Relaxed crystal structures

Bi4O5S (P4/mmm), relaxed in r2SCAN+rVV10:
{"group": "P4/mmm", "cell": {"a": 3.965, "c": 12.586}, "sites": [["Bi", "2g", 0, 0, 0.1711], ["Bi", "2h", 0.5, 0.5, 0.3649], ["O", "1a", 0, 0, 0], ["O", "4i", 0, 0.5, 0.2671], ["S", "1b", 0, 0, 0.5]]}

Bi4O5S (Aea2), relaxed in r2SCAN+rVV10:
{"group": "Aea2", "cell": {"a": 10.91, "b": 23.841, "c": 5.598}, "sites": [["Bi", "8b", 0.1483, 0.0586, 0.2385], ["Bi", "8b", 0.8791, 0.064, 0.774], ["Bi", "8b", 0.1278, 0.1818, 0.793], ["Bi", "8b", 0.888, 0.1637, 0.2856], ["O", "8b", 0.3001, 0.0085, 0.0474], ["O", "8b", 0.9845, 0.1342, 0.9741], ["O", "8b", 0.9859, 0.1008, 0.479], ["O", "8b", 0.2586, 0.1158, 0.4353], ["O", "8b", 0.7458, 0.1115, 0.5924], ["S", "8b", 0.128, 0.2362, 0.2027]]}

Bi4O5S (C2/c), relaxed in r2SCAN+rVV10:
{"group": "C2/c", "cell": {"a": 12.123, "b": 10.597, "c": 5.745, "beta": 98.83}, "sites": [["Bi", "8f", 0.128, 0.1281, 0.4615], ["Bi", "8f", 0.1513, 0.3773, 0.9254], ["O", "4e", 0, 0.0263, 0.25], ["O", "8f", 0.2018, 0.2235, 0.1855], ["O", "8f", 0.2426, 0.0066, 0.8455], ["S", "4e", 0, 0.3805, 0.25]]}

Bi4O5S (P2/c), relaxed in r2SCAN+rVV10:
{"group": "P2/c", "cell": {"a": 11.384, "b": 5.48, "c": 5.566, "beta": 96.09}, "sites": [["Bi", "4g", 0.1229, 0.2235, 0.0814], ["Bi", "4g", 0.3495, 0.2733, 0.643], ["O", "2e", 0, 0.8833, 0.25], ["O", "4g", 0.232, 0.0181, 0.405], ["O", "4g", 0.2414, 0.4835, 0.8973], ["S", "2f", 0.5, 0.2706, 0.25]]}

Bi4O5S (P1), relaxed in r2SCAN+rVV10:
{"group": "P1", "cell": {"a": 7.694, "b": 7.739, "c": 11.915, "alpha": 91.35, "beta": 81.44, "gamma": 89.58}, "sites": [["Bi", "1a", 0.038, 0.764, 0.019], ["Bi", "1a", 0.4989, 0.2649, 0.0262], ["Bi", "1a", 0.9856, 0.2285, 1.0171], ["Bi", "1a", 0.5496, 0.7331, 1.0301], ["O", "1a", 0.7226, 0.2082, 0.1276], ["O", "1a", 0.7705, 0.6924, 0.1244], ["O", "1a", 0.026, -0.0162, 0.1281], ["O", "1a", 0.4495, 0.4873, 0.1308], ["O", "1a", 1.0175, 0.4146, 0.1481], ["O", "1a", 0.4667, -0.0748, 0.1516], ["Bi", "1a", 0.1733, 0.1244, 0.2667], ["Bi", "1a", 0.2181, 0.6209, 0.273], ["Bi", "1a", 0.7679, 0.4906, 0.2467], ["Bi", "1a", 0.6912, 1.0106, 0.2542], ["O", "1a", 0.1876, 0.3838, 0.3727], ["O", "1a", 0.1766, 0.9117, 0.3779], ["O", "1a", 0.9222, 0.6348, 0.3523], ["O", "1a", 0.4881, 0.1503, 0.36], ["O", "1a", 0.9018, 0.1617, 0.3428], ["O", "1a", 0.4264, 0.6376, 0.377], ["Bi", "1a", 0.9048, 0.3823, 0.5092], ["Bi", "1a", 0.3917, 0.8818, 0.4945], ["Bi", "1a", 0.9004, 0.8819, 0.5072], ["Bi", "1a", 0.4002, 0.3838, 0.4839], ["O", "1a", 0.8768, 0.137, 0.6129], ["O", "1a", 0.876, 0.6432, 0.6156], ["O", "1a", 0.3738, 0.1399, 0.6177], ["O", "1a", 0.3753, 0.645, 0.6183], ["O", "1a", 0.1285, 0.3906, 0.6098], ["O", "1a", 0.1262, 0.8847, 0.6089], ["O", "1a", 0.6306, 0.3916, 0.6249], ["O", "1a", 0.6281, 0.8896, 0.6234], ["Bi", "1a", 0.1228, 0.1434, 0.7224], ["Bi", "1a", 0.1156, 0.6429, 0.7185], ["Bi", "1a", 0.5995, 0.1449, 0.7163], ["Bi", "1a", 0.5945, 0.6444, 0.7191], ["S", "1a", 0.7661, 0.4021, 0.8964], ["S", "1a", 0.8279, 0.903, 0.8938], ["S", "1a", 0.2895, 0.4017, 0.8624], ["S", "1a", 0.3018, 0.9076, 0.8593]]}

Bi4O5S (C2/m), relaxed in r2SCAN+rVV10:
{"group": "C2/m", "cell": {"a": 20.453, "b": 3.904, "c": 8.964, "beta": 78.26}, "sites": [["Bi", "4i", 0.9039, 0, 0.0594], ["Bi", "4i", 0.7074, 0, 0.1644], ["Bi", "4i", 0.5144, 0, 0.2809], ["Bi", "4i", 0.327, 0, 0.4108], ["O", "4i", 0.7988, 0, 0.2851], ["O", "4i", 0.4101, 0, 0.2301], ["O", "4i", 0.0052, 0, 0.1576], ["O", "4i", 0.5981, 0, 0.0901], ["O", "4i", 0.2079, 0, 0.0393], ["S", "4i", 0.1116, 0, 0.4351]]}

Bi4O5S (P-1), relaxed in r2SCAN+rVV10:
{"group": "P-1", "cell": {"a": 10.423, "b": 3.945, "c": 8.958, "alpha": 89.47, "beta": 78.16, "gamma": 78.29}, "sites": [["Bi", "2i", 0.0284, 0.489, 0.2803], ["Bi", "2i", 0.1918, 0.9028, 0.9412], ["Bi", "2i", 0.3451, 0.3564, 0.588], ["Bi", "2i", 0.4147, 0.3014, 0.1634], ["O", "2i", 0.011, 0.9946, 0.1581], ["O", "2i", 0.1792, 0.4016, 0.7705], ["O", "2i", 0.196, 0.3976, 0.0881], ["O", "2i", 0.4048, 0.7466, 0.7167], ["O", "2i", 0.4155, 0.7924, 0.0399], ["S", "2i", 0.2213, 0.8561, 0.4339]]}

Bi4O5S (Ccc2), relaxed in r2SCAN+rVV10:
{"group": "Ccc2", "cell": {"a": 10.856, "b": 46.009, "c": 5.537}, "sites": [["O", "4a", 0, 0, 0.6], ["O", "4b", 0, 0.5, 0.3678], ["O", "8d", 0.7574, 0.0151, 0.4663], ["Bi", "8d", 0.6185, 0.0306, 0.2052], ["Bi", "8d", 0.8701, 0.0277, 0.7664], ["O", "8d", 0.0503, 0.0634, 0.0621], ["O", "8d", 0.4541, 0.0603, -0.0427], ["Bi", "8d", 0.8921, 0.0901, 0.2393], ["Bi", "8d", 0.6193, 0.0918, 0.7544], ["O", "8d", 0.7448, 0.1246, 0.9859], ["O", "8d", 0.7453, 0.1166, 0.4901], ["O", "8d", 0.0077, 0.1182, 0.439], ["O", "8d", 0.4956, 0.1178, 0.5536], ["Bi", "8d", 0.8664, 0.1493, 0.7627], ["Bi", "8d", 0.6365, 0.1463, 0.267], ["S", "8d", 0.8708, 0.1837, 0.1796], ["S", "8d", 0.6257, 0.1874, 0.7046], ["Bi", "8d", 0.8737, 0.2238, 0.6398], ["Bi", "8d", 0.6237, 0.2214, 0.1298], ["O", "8d", 0.0028, 0.2498, 0.4047], ["O", "4c", 0.25, 0.25, 0.4031], ["O", "4c", 0.25, 0.25, 0.908]]}

Bi4O5S (Pbcn), relaxed in r2SCAN+rVV10:
{"group": "Pbcn", "cell": {"a": 10.922, "b": 5.592, "c": 23.514}, "sites": [["Bi", "8d", 0.1467, 0.7679, 0.1908], ["Bi", "8d", 0.8774, 0.3071, 0.1864], ["Bi", "8d", 0.1263, 0.3203, 0.0675], ["Bi", "8d", 0.8885, 0.8186, 0.0847], ["O", "8d", 0.2994, 0.5768, 0.2425], ["O", "8d", 0.9911, 0.521, 0.1172], ["O", "8d", 0.9842, 0.0144, 0.1498], ["O", "8d", 0.2564, 0.965, 0.1331], ["O", "8d", 0.7454, 0.1295, 0.1361], ["S", "8d", 0.1363, 0.7135, 0.0082]]}

Bi4O5S (P-1), relaxed in r2SCAN+rVV10:
{"group": "P-1", "cell": {"a": 7.678, "b": 4.01, "c": 12.184, "alpha": 73.86, "beta": 75.7, "gamma": 89.14}, "sites": [["Bi", "2i", 0.8904, 0.652, 0.12], ["Bi", "2i", 0.3611, 0.6731, 0.1305], ["Bi", "2i", 0.0355, -0.0234, 0.3558], ["Bi", "2i", 0.5499, 0.005, 0.3401], ["O", "2i", 0.8243, 0.4814, -0.0246], ["O", "2i", 0.8425, 0.1351, 0.2387], ["O", "2i", 0.3502, 0.1303, 0.2247], ["O", "2i", 0.1001, 0.6272, 0.246], ["O", "2i", 0.5824, 0.6177, 0.2389], ["S", "2i", 0.758, 0.4945, 0.4899]]}

Bi4O5S (Cc), relaxed in r2SCAN+rVV10:
{"group": "Cc", "cell": {"a": 10.859, "b": 46.008, "c": 5.535, "beta": 90.13}, "sites": [["O", "4a", 0, 0.0002, 0.6], ["O", "4a", -0.0004, 0.5, 0.3678], ["O", "4a", 0.7571, 0.0151, 0.4664], ["O", "4a", 0.2423, 0.0152, 0.966], ["Bi", "4a", 0.618, 0.0306, 0.2051], ["Bi", "4a", 0.3812, 0.0306, 0.7052], ["Bi", "4a", 0.8698, 0.0277, 0.767], ["Bi", "4a", 0.1296, 0.0277, 0.2661], ["O", "4a", 0.0492, 0.0633, 0.0619], ["O", "4a", 0.9484, 0.0636, 0.5629], ["O", "4a", 0.4539, 0.0602, 0.9575], ["O", "4a", 0.5455, 0.0603, 0.4572], ["Bi", "4a", 0.8912, 0.0902, 0.2393], ["Bi", "4a", 0.1071, 0.0901, 0.7395], ["Bi", "4a", 0.6197, 0.0919, 0.7542], ["Bi", "4a", 0.3812, 0.0917, 0.2546], ["O", "4a", 0.7446, 0.1248, 0.9854], ["O", "4a", 0.2548, 0.1243, 0.4866], ["O", "4a", 0.7452, 0.1165, 0.4895], ["O", "4a", 0.2545, 0.1167, 0.9909], ["O", "4a", 0.0077, 0.1181, 0.4386], ["O", "4a", 0.9924, 0.1183, 0.9399], ["O", "4a", 0.4961, 0.118, 0.5525], ["O", "4a", 0.5049, 0.1176, 0.054], ["Bi", "4a", 0.8663, 0.1496, 0.7637], ["Bi", "4a", 0.1334, 0.149, 0.2611], ["Bi", "4a", 0.635, 0.1462, 0.2677], ["Bi", "4a", 0.362, 0.1465, 0.766], ["S", "4a", 0.8738, 0.1839, 0.1788], ["S", "4a", 0.132, 0.1836, 0.6816], ["S", "4a", 0.6288, 0.1876, 0.7042], ["S", "4a", 0.3771, 0.1871, 0.2065], ["Bi", "4a", 0.8815, 0.2239, 0.6417], ["Bi", "4a", 0.1341, 0.2236, 0.1415], ["Bi", "4a", 0.6321, 0.2214, 0.1315], ["Bi", "4a", 0.3849, 0.2213, 0.6321], ["O", "4a", 0.0093, 0.2498, 0.4062], ["O", "4a", 0.0037, 0.2499, 0.9059], ["O", "4a", 0.2566, 0.25, 0.4046], ["O", "4a", 0.2566, 0.2499, 0.9093]]}

Bi4O5S (P-1), relaxed in r2SCAN+rVV10:
{"group": "P-1", "cell": {"a": 10.187, "b": 4.014, "c": 9.605, "alpha": 80.02, "beta": 106.8, "gamma": 84.74}, "sites": [["Bi", "2i", 0.0622, 0.6917, 0.1591], ["Bi", "2i", 0.3163, 0.7432, 0.9467], ["Bi", "2i", 0.5948, 0.8719, 0.7213], ["Bi", "2i", 0.8542, 0.8231, 0.4859], ["O", "2i", 0.185, 0.2108, 0.2878], ["O", "2i", 0.4265, 0.2444, 0.0562], ["O", "2i", 0.6814, 0.2853, 0.8246], ["O", "2i", 0.9894, 0.3719, 0.6311], ["O", "2i", 0.88, 0.4609, 0.0565], ["S", "2i", 0.3499, 0.4633, 0.6365]]}

Bi4O5S (P21), relaxed in r2SCAN+rVV10:
{"group": "P2_1", "cell": {"a": 6.182, "b": 8.041, "c": 8.062, "beta": 117.13}, "sites": [["Bi", "2a", 0.5354, 0.183, 0.0803], ["Bi", "2a", 0.459, 0.8113, 0.413], ["Bi", "2a", 0.0178, 0.0571, 0.5192], ["Bi", "2a", 0.9402, 0.9539, 0.9303], ["O", "2a", 0.7796, 0.3131, 0.4543], ["O", "2a", 0.2647, 0.6778, 0.0896], ["O", "2a", 0.2316, 0.0374, 0.8782], ["O", "2a", 0.7589, 0.9754, 0.6172], ["O", "2a", 0.7289, 0.9756, 0.2451], ["S", "2a", 0.2438, 0.0969, 0.2683]]}

Bi4O5S (Ccc2), relaxed in r2SCAN:
{"group": "Ccc2", "cell": {"a": 10.969, "b": 46.704, "c": 5.612}, "sites": [["O", "4a", 0, 0, 0.6], ["O", "4b", 0, 0.5, 0.3799], ["O", "8d", 0.7643, 0.0149, 0.4545], ["Bi", "8d", 0.6113, 0.0315, 0.2224], ["Bi", "8d", 0.8663, 0.026, 0.7634], ["O", "8d", 0.0541, 0.0645, 0.0814], ["O", "8d", 0.4511, 0.0578, 1], ["Bi", "8d", 0.8981, 0.0893, 0.258], ["Bi", "8d", 0.6244, 0.0929, 0.7636], ["O", "8d", 0.7404, 0.1257, 0.9859], ["O", "8d", 0.7386, 0.1142, 0.4894], ["O", "8d", 0.0085, 0.1183, 0.4507], ["O", "8d", 0.4942, 0.1174, 0.5785], ["Bi", "8d", 0.8719, 0.1502, 0.7901], ["Bi", "8d", 0.6377, 0.1447, 0.2785], ["S", "8d", 0.8736, 0.1821, 0.1832], ["S", "8d", 0.6213, 0.1894, 0.704], ["Bi", "8d", 0.8713, 0.225, 0.6347], ["Bi", "8d", 0.6196, 0.2211, 0.1146], ["O", "8d", 0.0043, 0.2494, 0.4032], ["O", "4c", 0.25, 0.25, 0.3968], ["O", "4c", 0.25, 0.25, 0.9077]]}

Bi4O5S (Pbcn), relaxed in r2SCAN:
{"group": "Pbcn", "cell": {"a": 11.072, "b": 5.662, "c": 23.872}, "sites": [["Bi", "8d", 0.1515, 0.7785, 0.1916], ["Bi", "8d", 0.8774, 0.3049, 0.1846], ["Bi", "8d", 0.1285, 0.3334, 0.0679], ["Bi", "8d", 0.8903, 0.8163, 0.0865], ["O", "8d", 0.2992, 0.5891, 0.2413], ["O", "8d", 0.9875, 0.516, 0.1168], ["O", "8d", 0.9806, 0.0105, 0.1509], ["O", "8d", 0.2592, 0.9715, 0.1342], ["O", "8d", 0.7444, 0.1332, 0.1364], ["S", "8d", 0.1357, 0.7223, 0.0119]]}

Bi4O5S (Pcc2), relaxed in r2SCAN+rVV10:
{"group": "Pcc2", "cell": {"a": 10.875, "b": 23.112, "c": 5.55}, "sites": [["O", "2a", 0, 0, 0.6], ["O", "2c", 0.5, 0, 0.3694], ["O", "4e", 0.7596, 0.0297, 0.4614], ["Bi", "4e", 0.6158, 0.0619, 0.2079], ["Bi", "4e", 0.8681, 0.054, 0.7659], ["O", "4e", 0.0527, 0.1272, 0.0659], ["O", "4e", 0.4538, 0.1182, 0.9729], ["Bi", "4e", 0.8934, 0.1786, 0.2424], ["Bi", "4e", 0.622, 0.1836, 0.7571], ["O", "4e", 0.7431, 0.2497, 0.982], ["O", "4e", 0.7417, 0.2292, 0.4844], ["O", "4e", 0.0072, 0.2358, 0.4397], ["O", "4e", 0.4946, 0.2348, 0.5656], ["Bi", "4e", 0.8716, 0.2991, 0.7712], ["Bi", "4e", 0.638, 0.2904, 0.2689], ["S", "4e", 0.8758, 0.3641, 0.1766], ["S", "4e", 0.6235, 0.3776, 0.7109], ["Bi", "4e", 0.8696, 0.4482, 0.655], ["Bi", "4e", 0.6178, 0.442, 0.1328], ["O", "2b", 0, 0.5, 0.3963], ["O", "2d", 0.5, 0.5, 0.4224], ["O", "4e", 0.2452, 0.4972, 0.4202]]}

Bi4O5S (Pca21), relaxed in r2SCAN+rVV10:
{"group": "Pca2_1", "cell": {"a": 5.391, "b": 47.588, "c": 5.357}, "sites": [["Bi", "4a", 0.0002, 0.027, 0], ["Bi", "4a", 0.001, 0.0991, -0.002], ["Bi", "4a", 0.0012, 0.847, -0.0039], ["Bi", "4a", 0.0101, 0.7749, 0.029], ["Bi", "4a", 0.0152, 0.2792, 0.0446], ["Bi", "4a", 0.0216, 0.4081, 0.0378], ["Bi", "4a", 0.0205, 0.3439, 0.4878], ["Bi", "4a", 0.025, 0.4728, 0.486], ["O", "4a", 0.0484, 0.301, 0.4662], ["O", "4a", 0.0591, 0.4508, 0.0611], ["O", "4a", 0.1057, 0.3494, 0.1017], ["O", "4a", 0.106, 0.4022, 0.4231], ["O", "4a", 0.2606, 0.4996, 0.2605], ["O", "4a", 0.2454, 0.748, 0.7695], ["O", "4a", 0.2458, 0.2522, 0.7701], ["O", "4a", 0.25, 0, 0.2498], ["O", "4a", 0.2497, 0.126, 0.2486], ["O", "4a", 0.2498, 0.8739, 0.7486], ["S", "4a", 0.0006, 0.063, 0.4994], ["S", "4a", 0.0049, 0.811, 0.5063]]}
